Relaxed surfaces of CaOLi4 (P4/nmm)

Miller indices refer to the conventional cell with roughly a = 3.4 Å, c = 18.7 Å. A slab's termination, or an adsorbate's site, needn't be the most stable one. Unless it was free, the lattice is the bulk crystal's, which may come from another functional.

A (001) slab (2 Ca, 8 Li and 2 O atoms), relaxed in r2SCAN with the first 5 atoms held:
12
Lattice="3.389 0 0 0 3.389 0 0 0 32.3347" pbc="T T F"
Li 2.542 2.542 13.072
Li 0.847 0.847 14.925
Li 2.542 2.542 16.725
Li 0.847 0.847 18.589
Li 2.542 2.542 20.487
Li 0.847 0.847 7.613
Li 2.542 2.542 9.515
Li 0.847 0.847 11.311
O 2.542 2.542 22.449
Ca 0.847 0.847 22.453
O 0.847 0.847 24.757
Ca 2.542 2.542 24.817

A (001) slab (2 Ca, 8 Li and 2 O atoms), relaxed in r2SCAN with the first 5 atoms held:
12
Lattice="3.389 0 0 0 3.389 0 0 0 32.4375" pbc="T T F"
Li 2.542 2.542 12.963
Li 0.847 0.847 14.827
Li 2.542 2.542 16.725
Ca 0.847 0.847 18.692
O 2.542 2.542 18.705
Li 0.847 0.847 7.444
Li 2.542 2.542 9.356
Li 0.847 0.847 11.189
O 0.847 0.847 21.051
Ca 2.542 2.542 21.062
Li 0.847 0.847 23.01
Li 2.542 2.542 24.88

A (110) slab (10 Ca, 40 Li and 10 O atoms), relaxed in r2SCAN:
60
Lattice="4.7928 0 0 0 19.2815 0 0 0 24.6055" pbc="T T F"
Li 0 2.988 7.326
Li 2.396 16.294 7.326
Ca 2.396 1.125 7.544
Li 0 6.907 7.485
Li 2.396 12.375 7.485
Ca 0 18.156 7.544
O 0 1.134 7.583
O 2.396 18.147 7.583
Li 2.396 5.034 7.654
Li 2.396 8.731 7.689
Li 0 10.551 7.689
Li 0 14.247 7.654
Li 0 5.005 9.765
Li 2.396 14.277 9.765
Ca 0 1.201 9.915
O 2.396 1.171 9.895
Li 2.396 3.135 9.881
Li 2.396 6.898 9.95
Li 0 8.63 9.903
Li 2.396 10.652 9.903
Li 0 12.383 9.95
Li 0 16.146 9.881
O 0 18.11 9.895
Ca 2.396 18.08 9.915
O 0 1.174 12.303
Ca 2.396 1.185 12.303
Li 0 3.177 12.303
Li 2.396 5.013 12.303
Li 0 6.769 12.303
Li 2.396 8.742 12.303
Li 0 10.539 12.303
Li 2.396 12.512 12.303
Li 0 14.268 12.303
Li 2.396 16.104 12.303
Ca 0 18.096 12.303
O 2.396 18.107 12.303
Ca 0 1.201 14.69
O 2.396 1.171 14.71
Li 2.396 3.135 14.725
Li 2.396 6.898 14.656
Li 0 8.63 14.703
Li 2.396 10.652 14.703
Li 0 12.383 14.656
Li 0 16.146 14.725
O 0 18.11 14.71
Ca 2.396 18.08 14.69
Li 0 5.005 14.841
Li 2.396 14.277 14.841
Li 2.396 8.731 16.917
Li 0 10.551 16.917
O 0 1.134 17.022
Li 2.396 5.034 16.952
Li 0 14.247 16.952
O 2.396 18.147 17.022
Ca 2.396 1.125 17.061
Li 0 6.907 17.12
Li 2.396 12.375 17.12
Ca 0 18.156 17.061
Li 0 2.988 17.28
Li 2.396 16.294 17.28

A (111) slab (10 Ca, 40 Li and 10 O atoms), relaxed in r2SCAN with the first 22 atoms held:
60
Lattice="4.7928 0 0 2.3964 19.4298 0 0 0 26.6806" pbc="T T F"
Ca 2.396 17.219 11.267
O 4.793 17.232 11.269
Ca 2.396 0.142 11.56
O 4.793 0.129 11.558
Li 4.793 2.093 11.802
Li 2.396 3.977 12.036
Li 4.793 5.827 12.266
Li 2.396 7.613 12.488
Li 4.793 9.452 12.717
Li 2.396 11.238 12.939
Li 4.793 13.088 13.169
Li 2.396 14.972 13.403
O 2.396 16.936 13.647
Ca 4.793 16.924 13.645
Ca 2.396 19.276 13.938
O 4.793 19.263 13.936
Li 2.396 1.798 14.18
Li 4.793 3.682 14.414
Li 2.396 5.532 14.644
Li 4.793 7.318 14.866
Li 2.396 9.156 15.095
Li 4.793 10.943 15.317
Li 4.793 6.083 7.6
Li 2.396 8.172 7.849
Li 4.793 9.953 8.092
Li 2.396 11.804 8.208
Li 2.396 15.741 8.508
Li 4.793 13.661 8.561
Ca 4.793 17.577 8.922
O 2.396 17.561 8.97
O 2.396 0.383 9.248
Ca 4.793 0.39 9.203
Li 2.396 2.275 9.182
Li 2.396 5.974 9.799
Li 4.793 4.18 9.865
Li 4.793 7.784 10.042
Li 2.396 9.753 10.329
Li 4.793 11.492 10.574
Li 2.396 13.418 10.712
Li 4.793 15.291 11.003
Li 2.396 12.813 15.639
Li 4.793 14.692 15.806
Ca 2.396 16.622 16.015
O 4.793 16.645 16.033
O 2.396 18.975 16.331
Ca 4.793 19.003 16.307
Li 4.793 1.516 16.598
Li 4.793 5.261 16.839
Li 2.396 3.388 16.872
Li 2.396 6.953 17.285
Li 4.793 8.852 17.359
Li 2.396 10.669 17.657
Li 4.793 12.533 17.791
Li 2.396 14.52 18.349
O 2.396 16.394 18.33
Ca 4.793 16.398 18.376
O 4.793 18.646 18.605
Ca 2.396 18.634 18.657
Li 2.396 1.006 19.11
Li 4.793 3.152 19.074

A (112) slab (10 Ca, 40 Li and 10 O atoms), relaxed in r2SCAN with the first 21 atoms held:
60
Lattice="4.7928 0 0 0 19.8682 0 0 0 26.3011" pbc="T T F"
Li 0 8.232 11.277
Ca 0 18.417 11.34
O 2.396 18.405 11.337
Li 2.396 9.979 11.712
Li 2.396 0.458 11.814
Li 0 11.788 12.161
Li 0 2.3 12.272
Li 2.396 13.63 12.619
Li 2.396 4.109 12.722
Ca 0 15.539 13.094
O 2.396 15.551 13.097
Li 0 5.856 13.156
Li 2.396 7.654 13.603
O 0 17.826 13.662
Ca 2.396 17.839 13.665
Li 0 9.401 14.037
Li 0 19.748 14.14
Li 2.396 11.209 14.487
Li 2.396 1.722 14.598
Li 0 13.052 14.945
Li 0 3.531 15.047
Li 0 12.855 7.602
Li 0 3.418 7.696
Li 2.396 15.018 7.818
Li 2.396 5.299 8.185
Ca 0 16.747 8.485
O 2.396 16.735 8.53
Li 0 7.026 8.566
Li 2.396 8.926 8.867
Ca 2.396 18.947 9.012
O 0 18.915 9.098
Li 0 0.903 9.296
Li 0 10.518 9.578
Li 2.396 12.383 9.737
Li 2.396 2.844 9.89
Li 0 14.202 10.25
Li 0 4.679 10.345
Li 2.396 6.516 10.788
O 0 16.119 10.755
Ca 2.396 16.102 10.771
Ca 2.396 14.924 15.404
O 0 14.961 15.431
Li 2.396 5.199 15.547
Li 0 7.178 16.028
O 2.396 17.228 16.006
Ca 0 17.268 15.973
Li 2.396 8.964 16.493
Li 2.396 19.166 16.509
Li 0 10.745 16.604
Li 0 1.096 16.884
Li 2.396 2.789 17.439
Li 2.396 12.535 17.532
Li 0 4.738 17.718
Ca 0 14.425 17.721
O 2.396 14.428 17.685
Li 2.396 6.549 18.184
O 0 16.658 18.242
Ca 2.396 16.6 18.253
Li 0 8.627 18.656
Li 0 18.434 18.829
